Relaxed structures from a DFT study of these cases:
- a 2-atom Ru cluster on bare tetragonal W2N(001), of the β-Mo2N type
- a single Ru adatom on bare tetragonal W2N(001), of the β-Mo2N type
- a 3-atom Ru cluster on bare tetragonal W2N(001), of the β-Mo2N type
- a 4-atom Ru cluster on bare tetragonal W2N(001), of the β-Mo2N type
- a 5-atom Ru cluster on bare tetragonal W2N(001), of the β-Mo2N type
- a 6-atom Ru cluster on bare tetragonal W2N(001), of the β-Mo2N type

They can include metastable forms and reference structures, such as a clean host or a free molecule. Learned potentials proposed many of the starting structures, and made any amorphous part.

A slab (N32Ru2W64, net moment 1 μB), relaxed in PBEsol with the first 48 atoms held:
98
Lattice="12.1025 0 0 0 12.1025 0 0 0 24.8" pbc="T T F"
W 3.026 0 2
W 9.077 0 2
W 0 3.026 2
W 6.051 3.026 2
W 3.026 6.051 2
W 9.077 6.051 2
W 0 9.077 2
W 6.051 9.077 2
N 4.538 1.513 2.143
N 10.59 1.513 2.143
N 1.513 4.538 2.143
N 7.564 4.538 2.143
N 4.538 7.564 2.143
N 10.59 7.564 2.143
N 1.513 10.59 2.143
N 7.564 10.59 2.143
W 0 0 2.286
W 6.051 0 2.286
W 3.026 3.026 2.286
W 9.077 3.026 2.286
W 0 6.051 2.286
W 6.051 6.051 2.286
W 3.026 9.077 2.286
W 9.077 9.077 2.286
W 1.513 1.513 3.96
W 7.564 1.513 3.96
W 4.538 4.538 3.96
W 10.59 4.538 3.96
W 1.513 7.564 3.96
W 7.564 7.564 3.96
W 4.538 10.59 3.96
W 10.59 10.59 3.96
N 3.026 0 4.103
N 9.077 0 4.103
N 0 3.026 4.103
N 6.051 3.026 4.103
N 3.026 6.051 4.103
N 9.077 6.051 4.103
N 0 9.077 4.103
N 6.051 9.077 4.103
W 4.538 1.513 4.246
W 10.59 1.513 4.246
W 1.513 4.538 4.246
W 7.564 4.538 4.246
W 4.538 7.564 4.246
W 10.59 7.564 4.246
W 1.513 10.59 4.246
W 7.564 10.59 4.246
N 1.521 7.57 6.049
N 1.537 1.528 6.085
N 7.568 1.509 6.054
W 9.083 3.05 6.113
N 4.543 4.537 6.079
N 10.595 4.545 6.057
W 6.039 6.05 6.121
W 12.034 6.115 6.078
N 7.551 7.571 6.059
W 3.032 9.076 6.117
W 9.054 9.074 6.111
N 4.546 10.582 6.053
N 10.591 10.584 6.063
W 6.069 12.068 6.099
W 12.087 12.078 6.106
W 0.021 3.016 6.326
W 3.031 3.039 6.295
W 6.109 3.041 6.305
W 3.087 6.083 6.321
W 9.058 6.072 6.306
W 6.044 9.072 6.326
W 12.067 9.051 6.303
W 3.039 12.093 6.312
W 9.045 12.054 6.292
W 7.646 1.477 8.044
W 10.595 1.517 8.028
W 7.617 4.553 7.963
W 1.426 4.687 7.984
W 1.51 7.564 8.042
W 4.529 7.575 7.972
W 10.562 7.574 7.967
W 1.511 10.548 7.955
W 4.515 10.605 8.049
W 7.568 10.597 7.971
W 1.342 1.244 8.106
W 4.701 1.553 8.053
W 4.72 4.533 8.138
W 10.61 4.492 8.083
W 7.577 7.561 8.053
W 10.523 10.528 8.058
N 9.05 3.035 8.304
N 6.089 6.102 8.337
N 12.017 6.153 8.292
N 3.029 9.07 8.324
N 9.032 9.055 8.347
N 11.983 11.918 8.342
N 6.095 12.06 8.313
Ru 2.674 3.023 9.188
N 4.628 2.995 9.372
Ru 0.08 2.977 9.518

A slab (N32Ru2W64, net moment 1.2 μB), relaxed in r2SCAN+rVV10 with the first 48 atoms held:
98
Lattice="12.1025 0 0 0 12.1025 0 0 0 24.8" pbc="T T F"
W 3.026 0 2
W 9.077 0 2
W 0 3.026 2
W 6.051 3.026 2
W 3.026 6.051 2
W 9.077 6.051 2
W 0 9.077 2
W 6.051 9.077 2
N 4.538 1.513 2.143
N 10.59 1.513 2.143
N 1.513 4.538 2.143
N 7.564 4.538 2.143
N 4.538 7.564 2.143
N 10.59 7.564 2.143
N 1.513 10.59 2.143
N 7.564 10.59 2.143
W 0 0 2.286
W 6.051 0 2.286
W 3.026 3.026 2.286
W 9.077 3.026 2.286
W 0 6.051 2.286
W 6.051 6.051 2.286
W 3.026 9.077 2.286
W 9.077 9.077 2.286
W 1.513 1.513 3.96
W 7.564 1.513 3.96
W 4.538 4.538 3.96
W 10.59 4.538 3.96
W 1.513 7.564 3.96
W 7.564 7.564 3.96
W 4.538 10.59 3.96
W 10.59 10.59 3.96
N 3.026 0 4.103
N 9.077 0 4.103
N 0 3.026 4.103
N 6.051 3.026 4.103
N 3.026 6.051 4.103
N 9.077 6.051 4.103
N 0 9.077 4.103
N 6.051 9.077 4.103
W 4.538 1.513 4.246
W 10.59 1.513 4.246
W 1.513 4.538 4.246
W 7.564 4.538 4.246
W 4.538 7.564 4.246
W 10.59 7.564 4.246
W 1.513 10.59 4.246
W 7.564 10.59 4.246
W 12.095 -0.001 6.111
N 1.515 1.51 6.07
N 7.566 1.513 6.068
W 3.015 3.016 6.132
W 9.114 2.968 6.058
N 10.608 4.529 6.054
N 4.516 4.562 6.087
W 0.006 6.054 6.126
N 1.496 7.586 6.063
N 7.551 7.553 6.086
W 2.997 9.122 6.112
W 9.084 9.088 6.119
N 4.555 10.582 6.076
N 10.586 10.59 6.065
W 6.068 12.101 6.134
W 9.108 0.007 6.335
W 6.02 3.019 6.345
W 12.074 2.991 6.328
W 6.016 6.043 6.255
W 2.979 6.06 6.31
W 9.123 6.101 6.303
W 0.011 9.104 6.329
W 2.991 12.074 6.324
W 6.068 9.052 6.375
W 4.555 1.491 8.044
W 10.581 1.517 7.976
W 1.491 4.545 7.967
W 10.624 7.565 7.96
W 4.407 7.664 7.975
W 1.497 10.614 7.976
W 7.553 10.595 7.966
W 1.454 1.458 8.07
W 7.437 1.509 8.117
W 4.34 4.307 8.135
W 7.778 4.51 8.091
W 10.601 4.596 8.06
W 1.524 7.557 8.064
W 4.512 10.606 8.078
W 10.615 10.618 8.069
N 9.157 2.949 8.246
W 7.835 7.641 8.152
N 0.013 6.067 8.348
N 6.047 12.04 8.341
N 2.873 2.877 8.364
N 5.379 6.034 8.356
N 2.933 9.183 8.384
N 9.173 9.172 8.391
N 12.078 12.089 8.375
Ru 6.142 3.244 9.546
Ru 6.826 6.074 9.657

A slab (N32Ru2W64), relaxed in RPBE with the first 48 atoms held:
98
Lattice="12.1025 0 0 0 12.1025 0 0 0 24.8" pbc="T T F"
W 3.026 0 2
W 9.077 0 2
W 0 3.026 2
W 6.051 3.026 2
W 3.026 6.051 2
W 9.077 6.051 2
W 0 9.077 2
W 6.051 9.077 2
N 4.538 1.513 2.143
N 10.59 1.513 2.143
N 1.513 4.538 2.143
N 7.564 4.538 2.143
N 4.538 7.564 2.143
N 10.59 7.564 2.143
N 1.513 10.59 2.143
N 7.564 10.59 2.143
W 0 0 2.286
W 6.051 0 2.286
W 3.026 3.026 2.286
W 9.077 3.026 2.286
W 0 6.051 2.286
W 6.051 6.051 2.286
W 3.026 9.077 2.286
W 9.077 9.077 2.286
W 1.513 1.513 3.96
W 7.564 1.513 3.96
W 4.538 4.538 3.96
W 10.59 4.538 3.96
W 1.513 7.564 3.96
W 7.564 7.564 3.96
W 4.538 10.59 3.96
W 10.59 10.59 3.96
N 3.026 0 4.103
N 9.077 0 4.103
N 0 3.026 4.103
N 6.051 3.026 4.103
N 3.026 6.051 4.103
N 9.077 6.051 4.103
N 0 9.077 4.103
N 6.051 9.077 4.103
W 4.538 1.513 4.246
W 10.59 1.513 4.246
W 1.513 4.538 4.246
W 7.564 4.538 4.246
W 4.538 7.564 4.246
W 10.59 7.564 4.246
W 1.513 10.59 4.246
W 7.564 10.59 4.246
N 1.509 1.511 6.122
N 7.571 1.502 6.12
W 9.101 2.979 6.147
N 10.598 4.536 6.11
N 4.531 4.568 6.144
N 1.505 7.579 6.117
N 7.553 7.557 6.14
N 4.553 10.577 6.13
N 10.591 10.594 6.119
W 12.094 0.003 6.181
W 3.011 3.022 6.191
W 0.007 6.056 6.198
W 3.007 9.111 6.172
W 9.085 9.086 6.184
W 6.066 12.092 6.203
W 9.092 -0.001 6.411
W 6.012 3.001 6.368
W 12.087 3.013 6.398
W 2.993 6.053 6.391
W 6.04 6.051 6.386
W 9.116 6.091 6.376
W 0.006 9.096 6.396
W 2.993 12.077 6.389
W 6.062 9.049 6.456
W 10.585 1.522 8.079
W 1.506 4.543 8.073
W 10.598 4.587 8.149
W 4.418 7.647 8.112
W 10.618 7.567 8.071
W 1.502 10.616 8.083
W 7.557 10.594 8.081
W 1.472 1.47 8.157
W 4.568 1.496 8.151
W 7.428 1.593 8.227
W 4.478 4.297 8.233
W 7.698 4.503 8.238
W 1.524 7.569 8.151
W 4.505 10.598 8.168
W 10.609 10.623 8.158
W 7.801 7.612 8.265
N 9.148 2.98 8.392
N 6.061 12.048 8.449
N 2.919 2.925 8.454
N 0.014 6.067 8.477
N 2.939 9.173 8.538
N 9.161 9.152 8.506
N 12.087 12.098 8.507
N 5.405 6.048 8.641
Ru 6.176 3.204 9.828
Ru 6.898 6.132 9.921

A slab (N32Ru3W64), relaxed in PBEsol with the first 48 atoms held:
99
Lattice="12.1025 0 0 0 12.1025 0 0 0 24.8" pbc="T T F"
W 3.026 0 2
W 9.077 0 2
W 0 3.026 2
W 6.051 3.026 2
W 3.026 6.051 2
W 9.077 6.051 2
W 0 9.077 2
W 6.051 9.077 2
N 4.538 1.513 2.143
N 10.59 1.513 2.143
N 1.513 4.538 2.143
N 7.564 4.538 2.143
N 4.538 7.564 2.143
N 10.59 7.564 2.143
N 1.513 10.59 2.143
N 7.564 10.59 2.143
W 0 0 2.286
W 6.051 0 2.286
W 3.026 3.026 2.286
W 9.077 3.026 2.286
W 0 6.051 2.286
W 6.051 6.051 2.286
W 3.026 9.077 2.286
W 9.077 9.077 2.286
W 1.513 1.513 3.96
W 7.564 1.513 3.96
W 4.538 4.538 3.96
W 10.59 4.538 3.96
W 1.513 7.564 3.96
W 7.564 7.564 3.96
W 4.538 10.59 3.96
W 10.59 10.59 3.96
N 3.026 0 4.103
N 9.077 0 4.103
N 0 3.026 4.103
N 6.051 3.026 4.103
N 3.026 6.051 4.103
N 9.077 6.051 4.103
N 0 9.077 4.103
N 6.051 9.077 4.103
W 4.538 1.513 4.246
W 10.59 1.513 4.246
W 1.513 4.538 4.246
W 7.564 4.538 4.246
W 4.538 7.564 4.246
W 10.59 7.564 4.246
W 1.513 10.59 4.246
W 7.564 10.59 4.246
W 3.045 3.03 5.937
N 1.499 7.595 6.03
N 1.524 1.496 6.082
N 7.573 1.504 6.057
W 9.087 3.02 6.113
N 10.592 4.552 6.069
W 6.028 6.105 6.149
W 12.087 6.095 6.091
N 7.553 7.571 6.061
W 3.022 9.081 6.114
W 9.063 9.101 6.108
N 4.551 10.581 6.053
N 10.58 10.6 6.06
W 6.076 12.077 6.106
W 12.097 12.094 6.145
N 4.502 4.542 6.173
W 6.043 2.995 6.299
W 12.043 2.954 6.25
W 3.079 6.134 6.342
W 9.13 6.112 6.293
W 6.094 9.123 6.319
W 12.067 9.08 6.316
W 2.994 12.066 6.302
W 9.027 12.067 6.319
N 2.8 2.835 7.93
W 4.508 1.525 7.99
W 10.605 1.572 8.03
W 7.708 4.549 7.957
W 10.588 7.567 7.975
W 1.521 10.586 7.977
W 7.558 10.611 7.994
W 4.521 10.653 8.049
W 1.266 1.427 8.131
W 7.49 1.542 8.053
W 10.683 4.42 8.108
W 1.57 7.522 8.077
W 4.524 7.614 8.063
W 7.647 7.592 8.054
W 10.554 10.564 8.054
W 1.385 4.375 8.169
W 5.016 4.59 8.22
N 12.035 6.114 8.239
N 6.052 0 8.332
N 9.052 2.993 8.307
N 3.026 9.128 8.283
N 6.267 6.16 8.382
N 9.072 9.108 8.355
N 11.993 11.971 8.376
Ru 3.095 5.853 9.25
Ru 3.481 3.299 9.675
Ru 0.2 3.087 9.771

A slab (N32Ru3W64), relaxed in PBEsol with the first 48 atoms held:
99
Lattice="12.1025 0 0 0 12.1025 0 0 0 24.8" pbc="T T F"
W 3.026 0 2
W 9.077 0 2
W 0 3.026 2
W 6.051 3.026 2
W 3.026 6.051 2
W 9.077 6.051 2
W 0 9.077 2
W 6.051 9.077 2
N 4.538 1.513 2.143
N 10.59 1.513 2.143
N 1.513 4.538 2.143
N 7.564 4.538 2.143
N 4.538 7.564 2.143
N 10.59 7.564 2.143
N 1.513 10.59 2.143
N 7.564 10.59 2.143
W 0 0 2.286
W 6.051 0 2.286
W 3.026 3.026 2.286
W 9.077 3.026 2.286
W 0 6.051 2.286
W 6.051 6.051 2.286
W 3.026 9.077 2.286
W 9.077 9.077 2.286
W 1.513 1.513 3.96
W 7.564 1.513 3.96
W 4.538 4.538 3.96
W 10.59 4.538 3.96
W 1.513 7.564 3.96
W 7.564 7.564 3.96
W 4.538 10.59 3.96
W 10.59 10.59 3.96
N 3.026 0 4.103
N 9.077 0 4.103
N 0 3.026 4.103
N 6.051 3.026 4.103
N 3.026 6.051 4.103
N 9.077 6.051 4.103
N 0 9.077 4.103
N 6.051 9.077 4.103
W 4.538 1.513 4.246
W 10.59 1.513 4.246
W 1.513 4.538 4.246
W 7.564 4.538 4.246
W 4.538 7.564 4.246
W 10.59 7.564 4.246
W 1.513 10.59 4.246
W 7.564 10.59 4.246
N 7.563 1.508 6.049
N 4.553 10.564 6.046
W 3.012 3.049 6.051
W 9.071 3.055 6.095
N 4.547 4.552 6.062
N 10.571 4.552 6.05
W 6.046 6.068 6.133
W 12.067 6.063 6.093
N 1.507 7.56 6.052
N 7.569 7.562 6.061
W 3.039 9.074 6.11
W 9.079 9.058 6.11
N 10.589 10.579 6.061
W 6.063 12.053 6.113
W 12.1 12.063 6.127
N 1.543 1.507 6.161
W 6.126 3.108 6.283
W 12.099 3.051 6.28
W 3.074 6.097 6.301
W 9.074 6.062 6.323
W 12.066 9.03 6.312
W 6.081 9.064 6.321
W 9.024 12.045 6.286
W 3.047 12.082 6.371
W 7.543 1.496 8.041
W 4.658 1.576 7.992
W 7.579 4.534 7.973
W 1.533 7.523 8.049
W 4.533 7.585 7.977
W 10.605 7.553 7.976
W 7.585 10.584 7.973
W 10.465 1.554 8.056
N 3.328 3.131 8.069
W 1.499 4.447 8.078
W 10.733 4.526 8.114
W 4.658 4.69 8.076
W 7.585 7.568 8.054
W 1.538 10.54 8.051
W 10.51 10.53 8.055
W 4.513 10.652 8.094
W 1.025 1.414 8.218
N 9.012 3.083 8.267
N 0.024 6.092 8.305
N 3.05 9.032 8.278
N 11.896 11.942 8.323
N 6.128 12.039 8.311
N 6.13 6.143 8.399
N 9.06 9.027 8.358
Ru 2.942 0.222 9.272
Ru 11.971 3.023 9.721
Ru 2.486 2.745 9.78

A slab (N32Ru3W64), relaxed in PBEsol with the first 48 atoms held:
99
Lattice="12.1025 0 0 0 12.1025 0 0 0 24.8" pbc="T T F"
W 3.026 0 2
W 9.077 0 2
W 0 3.026 2
W 6.051 3.026 2
W 3.026 6.051 2
W 9.077 6.051 2
W 0 9.077 2
W 6.051 9.077 2
N 4.538 1.513 2.143
N 10.59 1.513 2.143
N 1.513 4.538 2.143
N 7.564 4.538 2.143
N 4.538 7.564 2.143
N 10.59 7.564 2.143
N 1.513 10.59 2.143
N 7.564 10.59 2.143
W 0 0 2.286
W 6.051 0 2.286
W 3.026 3.026 2.286
W 9.077 3.026 2.286
W 0 6.051 2.286
W 6.051 6.051 2.286
W 3.026 9.077 2.286
W 9.077 9.077 2.286
W 1.513 1.513 3.96
W 7.564 1.513 3.96
W 4.538 4.538 3.96
W 10.59 4.538 3.96
W 1.513 7.564 3.96
W 7.564 7.564 3.96
W 4.538 10.59 3.96
W 10.59 10.59 3.96
N 3.026 0 4.103
N 9.077 0 4.103
N 0 3.026 4.103
N 6.051 3.026 4.103
N 3.026 6.051 4.103
N 9.077 6.051 4.103
N 0 9.077 4.103
N 6.051 9.077 4.103
W 4.538 1.513 4.246
W 10.59 1.513 4.246
W 1.513 4.538 4.246
W 7.564 4.538 4.246
W 4.538 7.564 4.246
W 10.59 7.564 4.246
W 1.513 10.59 4.246
W 7.564 10.59 4.246
N 1.497 7.584 6.048
N 10.606 10.57 6.048
N 1.515 1.502 6.051
N 7.543 1.499 6.099
W 2.985 3.043 6.076
W 9.117 3.009 6.076
N 10.588 4.55 6.051
N 4.559 4.553 6.099
W 12.101 6.095 6.098
N 7.574 7.561 6.064
W 3 9.099 6.086
W 9.102 9.055 6.086
N 4.529 10.592 6.064
W 0.002 12.059 6.098
W 6.011 0.042 6.296
W 0 3.026 6.255
W 6.092 6.009 6.296
W 3.004 6.068 6.277
W 9.145 6.13 6.304
W 0 9.077 6.337
W 6.051 9.077 6.283
W 2.958 12.023 6.304
W 9.098 12.086 6.277
W 6.051 3.026 6.429
W 1.403 1.492 8.043
W 4.264 1.505 7.998
W 10.707 1.504 7.954
W 1.396 4.547 7.954
W 7.839 4.546 7.998
W 10.699 4.559 8.043
W 1.547 7.519 8.043
W 4.578 7.642 8.039
W 10.595 7.572 7.974
W 7.525 10.512 8.039
W 1.507 10.581 7.974
W 10.555 10.635 8.043
W 7.98 1.53 8.119
W 4.123 4.522 8.119
W 7.559 7.68 8.124
W 4.544 10.474 8.124
N 0.007 6.118 8.342
N 2.965 9.066 8.306
N 9.138 9.087 8.305
N 12.096 12.036 8.342
N 2.741 3.003 8.371
N 9.362 3.048 8.371
Ru 6.051 3.026 8.97
Ru 6.057 0.406 9.177
Ru 6.046 5.645 9.177
N 6.029 7.6 9.347
N 6.074 10.554 9.347

A slab (N32Ru3W64, net moment 1.9 μB), relaxed in r2SCAN+rVV10 with the first 48 atoms held:
99
Lattice="12.1025 0 0 0 12.1025 0 0 0 24.8" pbc="T T F"
W 3.026 0 2
W 9.077 0 2
W 0 3.026 2
W 6.051 3.026 2
W 3.026 6.051 2
W 9.077 6.051 2
W 0 9.077 2
W 6.051 9.077 2
N 4.538 1.513 2.143
N 10.59 1.513 2.143
N 1.513 4.538 2.143
N 7.564 4.538 2.143
N 4.538 7.564 2.143
N 10.59 7.564 2.143
N 1.513 10.59 2.143
N 7.564 10.59 2.143
W 0 0 2.286
W 6.051 0 2.286
W 3.026 3.026 2.286
W 9.077 3.026 2.286
W 0 6.051 2.286
W 6.051 6.051 2.286
W 3.026 9.077 2.286
W 9.077 9.077 2.286
W 1.513 1.513 3.96
W 7.564 1.513 3.96
W 4.538 4.538 3.96
W 10.59 4.538 3.96
W 1.513 7.564 3.96
W 7.564 7.564 3.96
W 4.538 10.59 3.96
W 10.59 10.59 3.96
N 3.026 0 4.103
N 9.077 0 4.103
N 0 3.026 4.103
N 6.051 3.026 4.103
N 3.026 6.051 4.103
N 9.077 6.051 4.103
N 0 9.077 4.103
N 6.051 9.077 4.103
W 4.538 1.513 4.246
W 10.59 1.513 4.246
W 1.513 4.538 4.246
W 7.564 4.538 4.246
W 4.538 7.564 4.246
W 10.59 7.564 4.246
W 1.513 10.59 4.246
W 7.564 10.59 4.246
W 3.007 3.05 6.013
N 4.554 10.564 6.049
N 7.559 1.51 6.054
W 9.077 3.046 6.078
N 4.539 4.547 6.07
N 10.565 4.551 6.053
W 6.039 6.066 6.142
W 12.065 6.063 6.095
N 1.507 7.562 6.056
N 7.564 7.558 6.066
W 3.043 9.071 6.096
W 9.077 9.053 6.107
N 10.592 10.584 6.065
W 6.062 12.046 6.119
W 0.009 12.063 6.133
N 1.552 1.515 6.183
W 0.012 3.068 6.313
W 6.134 3.117 6.294
W 3.078 6.099 6.316
W 9.079 6.071 6.343
W 12.049 9.019 6.327
W 6.082 9.06 6.341
W 9.011 12.034 6.298
W 3.04 12.072 6.389
W 4.64 1.593 7.991
N 3.326 3.155 8.047
W 7.586 4.519 7.973
W 4.52 7.585 7.981
W 10.604 7.562 7.985
W 7.584 10.586 7.977
W 7.513 1.49 8.051
W 10.452 1.553 8.052
W 1.536 4.451 8.069
W 10.756 4.564 8.121
W 4.69 4.708 8.095
W 1.522 7.523 8.058
W 7.584 7.572 8.067
W 1.548 10.537 8.053
W 10.497 10.536 8.064
W 4.509 10.673 8.109
W 1.006 1.398 8.238
N 9.013 3.077 8.256
N 0.034 6.1 8.335
N 3.05 9.035 8.277
N 6.116 12.031 8.336
N 6.15 6.158 8.438
N 9.058 9.029 8.384
N 11.886 11.923 8.352
Ru 2.942 0.221 9.301
Ru 11.927 3.016 9.736
Ru 2.473 2.762 9.781

A slab (N32Ru3W64), relaxed in RPBE with the first 48 atoms held:
99
Lattice="12.1025 0 0 0 12.1025 0 0 0 24.8" pbc="T T F"
W 3.026 0 2
W 9.077 0 2
W 0 3.026 2
W 6.051 3.026 2
W 3.026 6.051 2
W 9.077 6.051 2
W 0 9.077 2
W 6.051 9.077 2
N 4.538 1.513 2.143
N 10.59 1.513 2.143
N 1.513 4.538 2.143
N 7.564 4.538 2.143
N 4.538 7.564 2.143
N 10.59 7.564 2.143
N 1.513 10.59 2.143
N 7.564 10.59 2.143
W 0 0 2.286
W 6.051 0 2.286
W 3.026 3.026 2.286
W 9.077 3.026 2.286
W 0 6.051 2.286
W 6.051 6.051 2.286
W 3.026 9.077 2.286
W 9.077 9.077 2.286
W 1.513 1.513 3.96
W 7.564 1.513 3.96
W 4.538 4.538 3.96
W 10.59 4.538 3.96
W 1.513 7.564 3.96
W 7.564 7.564 3.96
W 4.538 10.59 3.96
W 10.59 10.59 3.96
N 3.026 0 4.103
N 9.077 0 4.103
N 0 3.026 4.103
N 6.051 3.026 4.103
N 3.026 6.051 4.103
N 9.077 6.051 4.103
N 0 9.077 4.103
N 6.051 9.077 4.103
W 4.538 1.513 4.246
W 10.59 1.513 4.246
W 1.513 4.538 4.246
W 7.564 4.538 4.246
W 4.538 7.564 4.246
W 10.59 7.564 4.246
W 1.513 10.59 4.246
W 7.564 10.59 4.246
N 7.563 1.51 6.108
W 3.012 3.048 6.14
N 4.542 4.548 6.12
N 10.574 4.552 6.103
N 1.508 7.565 6.11
N 7.564 7.561 6.118
N 4.54 10.58 6.106
N 10.588 10.579 6.12
N 1.535 1.506 6.241
W 9.084 3.05 6.181
W 6.042 6.066 6.192
W 12.07 6.058 6.165
W 3.037 9.087 6.187
W 9.076 9.058 6.176
W 0 12.077 6.21
W 6.052 12.063 6.187
W 0.008 3.054 6.372
W 6.115 3.093 6.362
W 3.067 6.097 6.379
W 9.072 6.063 6.41
W 12.062 9.03 6.389
W 6.077 9.064 6.406
W 9.024 12.045 6.361
W 3.046 12.095 6.471
W 7.545 1.494 8.138
W 4.638 1.565 8.122
W 7.572 4.53 8.074
W 1.528 7.535 8.145
W 4.531 7.579 8.083
W 10.604 7.557 8.085
W 7.588 10.589 8.079
W 10.489 1.555 8.17
N 3.301 3.119 8.206
W 1.497 4.444 8.202
W 10.737 4.515 8.225
W 4.651 4.687 8.177
W 7.582 7.569 8.155
W 10.518 10.541 8.153
W 1.546 10.563 8.17
W 4.515 10.664 8.208
W 1.07 1.433 8.358
N 9.009 3.08 8.418
N 3.052 9.031 8.424
N 0.023 6.097 8.452
N 9.063 9.035 8.512
N 6.131 12.043 8.467
N 11.916 11.957 8.471
N 6.127 6.14 8.56
Ru 2.956 0.183 9.533
Ru 11.933 3.019 9.919
Ru 2.501 2.784 9.987

A slab (N32Ru4W64), relaxed in PBEsol with the first 48 atoms held:
100
Lattice="12.1025 0 0 0 12.1025 0 0 0 24.8" pbc="T T F"
W 3.026 0 2
W 9.077 0 2
W 0 3.026 2
W 6.051 3.026 2
W 3.026 6.051 2
W 9.077 6.051 2
W 0 9.077 2
W 6.051 9.077 2
N 4.538 1.513 2.143
N 10.59 1.513 2.143
N 1.513 4.538 2.143
N 7.564 4.538 2.143
N 4.538 7.564 2.143
N 10.59 7.564 2.143
N 1.513 10.59 2.143
N 7.564 10.59 2.143
W 0 0 2.286
W 6.051 0 2.286
W 3.026 3.026 2.286
W 9.077 3.026 2.286
W 0 6.051 2.286
W 6.051 6.051 2.286
W 3.026 9.077 2.286
W 9.077 9.077 2.286
W 1.513 1.513 3.96
W 7.564 1.513 3.96
W 4.538 4.538 3.96
W 10.59 4.538 3.96
W 1.513 7.564 3.96
W 7.564 7.564 3.96
W 4.538 10.59 3.96
W 10.59 10.59 3.96
N 3.026 0 4.103
N 9.077 0 4.103
N 0 3.026 4.103
N 6.051 3.026 4.103
N 3.026 6.051 4.103
N 9.077 6.051 4.103
N 0 9.077 4.103
N 6.051 9.077 4.103
W 4.538 1.513 4.246
W 10.59 1.513 4.246
W 1.513 4.538 4.246
W 7.564 4.538 4.246
W 4.538 7.564 4.246
W 10.59 7.564 4.246
W 1.513 10.59 4.246
W 7.564 10.59 4.246
N 7.595 1.485 6.042
N 1.497 7.575 6.048
N 4.563 10.566 6.048
N 1.523 1.473 6.062
W 3.014 3.031 6.062
W 9.077 3.024 6.112
N 10.585 4.539 6.06
W 6.079 6.034 6.132
W 12.058 6.099 6.062
N 7.568 7.55 6.054
W 2.998 9.085 6.109
W 9.088 9.075 6.101
N 10.593 10.576 6.051
W 6.128 12.064 6.109
W 12.096 12.093 6.129
N 4.548 4.498 6.152
W 12.048 2.959 6.267
W 3.045 6.108 6.262
W 9.113 6.089 6.308
W 6.125 9.121 6.285
W 12.091 9.081 6.311
W 2.966 12.008 6.267
W 9.087 12.058 6.315
W 6.089 3.002 6.369
W 4.555 1.314 7.982
W 10.596 1.554 8.029
N 3.025 2.581 8.027
W 4.508 7.65 8.029
W 7.625 7.614 8.048
W 10.594 7.559 7.97
W 1.52 10.585 7.975
W 4.556 10.593 8.034
W 7.591 10.557 7.978
W 10.581 10.558 8.046
W 1.304 1.435 8.112
W 7.533 1.54 8.083
W 10.678 4.43 8.106
W 7.61 4.527 8.055
W 1.612 7.561 8.104
W 1.457 4.711 8.157
W 4.592 4.969 8.226
N 12.043 6.14 8.227
N 9.088 3.016 8.274
N 6.179 6.226 8.325
N 3.019 9.158 8.309
N 6.168 11.989 8.319
N 9.112 9.081 8.36
N 12.014 12.003 8.357
Ru 5.799 3.083 9.273
Ru 0.336 3.156 9.643
Ru 3.149 3.429 9.715
Ru 2.955 6.056 9.697

A slab (N32Ru4W64), relaxed in PBEsol with the first 48 atoms held:
100
Lattice="12.1025 0 0 0 12.1025 0 0 0 24.8" pbc="T T F"
W 3.026 0 2
W 9.077 0 2
W 0 3.026 2
W 6.051 3.026 2
W 3.026 6.051 2
W 9.077 6.051 2
W 0 9.077 2
W 6.051 9.077 2
N 4.538 1.513 2.143
N 10.59 1.513 2.143
N 1.513 4.538 2.143
N 7.564 4.538 2.143
N 4.538 7.564 2.143
N 10.59 7.564 2.143
N 1.513 10.59 2.143
N 7.564 10.59 2.143
W 0 0 2.286
W 6.051 0 2.286
W 3.026 3.026 2.286
W 9.077 3.026 2.286
W 0 6.051 2.286
W 6.051 6.051 2.286
W 3.026 9.077 2.286
W 9.077 9.077 2.286
W 1.513 1.513 3.96
W 7.564 1.513 3.96
W 4.538 4.538 3.96
W 10.59 4.538 3.96
W 1.513 7.564 3.96
W 7.564 7.564 3.96
W 4.538 10.59 3.96
W 10.59 10.59 3.96
N 3.026 0 4.103
N 9.077 0 4.103
N 0 3.026 4.103
N 6.051 3.026 4.103
N 3.026 6.051 4.103
N 9.077 6.051 4.103
N 0 9.077 4.103
N 6.051 9.077 4.103
W 4.538 1.513 4.246
W 10.59 1.513 4.246
W 1.513 4.538 4.246
W 7.564 4.538 4.246
W 4.538 7.564 4.246
W 10.59 7.564 4.246
W 1.513 10.59 4.246
W 7.564 10.59 4.246
W 3.033 9.054 5.907
N 7.565 7.551 6.048
N 10.553 10.619 6.032
W 12.057 0.034 6.073
N 1.498 1.522 6.068
N 7.556 1.523 6.053
W 3.045 3.021 6.11
W 9.059 3.038 6.101
N 4.54 4.531 6.061
N 10.584 4.551 6.06
W 6.07 6.005 6.087
W 12.067 6.063 6.144
W 9.065 9.094 6.117
N 4.552 10.586 6.081
W 6.064 12.097 6.136
W 3.111 0.087 6.25
N 1.498 7.619 6.165
W 9.064 0.033 6.317
W 12.045 2.984 6.302
W 6.084 3.054 6.318
W 3.023 6.043 6.277
W 9.029 6.011 6.316
W 11.989 9.025 6.329
W 6.118 9.134 6.292
N 3.138 9.302 7.882
W 4.487 1.48 8.035
W 10.587 1.523 7.968
W 7.572 1.555 8.044
W 1.571 4.446 8.034
W 7.544 4.548 7.982
W 7.512 7.6 8.042
W 7.552 10.588 7.984
W 1.631 1.432 8.112
W 10.556 4.462 8.052
W 4.484 4.681 8.112
W 4.493 7.546 8.077
W 10.527 7.583 8.07
W 10.613 10.5 8.08
W 1.615 10.741 8.112
W 4.587 10.781 8.142
N 12.019 0.082 8.218
W 1.411 7.127 8.245
N 3.08 3.02 8.286
N 6.097 6.055 8.291
N 9.015 9.091 8.305
N 6.16 0.091 8.368
N 9.04 3.027 8.355
N 11.959 5.867 8.35
Ru 0.218 9.039 9.277
Ru 3.101 6.194 9.723
Ru 2.861 8.869 9.727
Ru 2.931 11.806 9.768
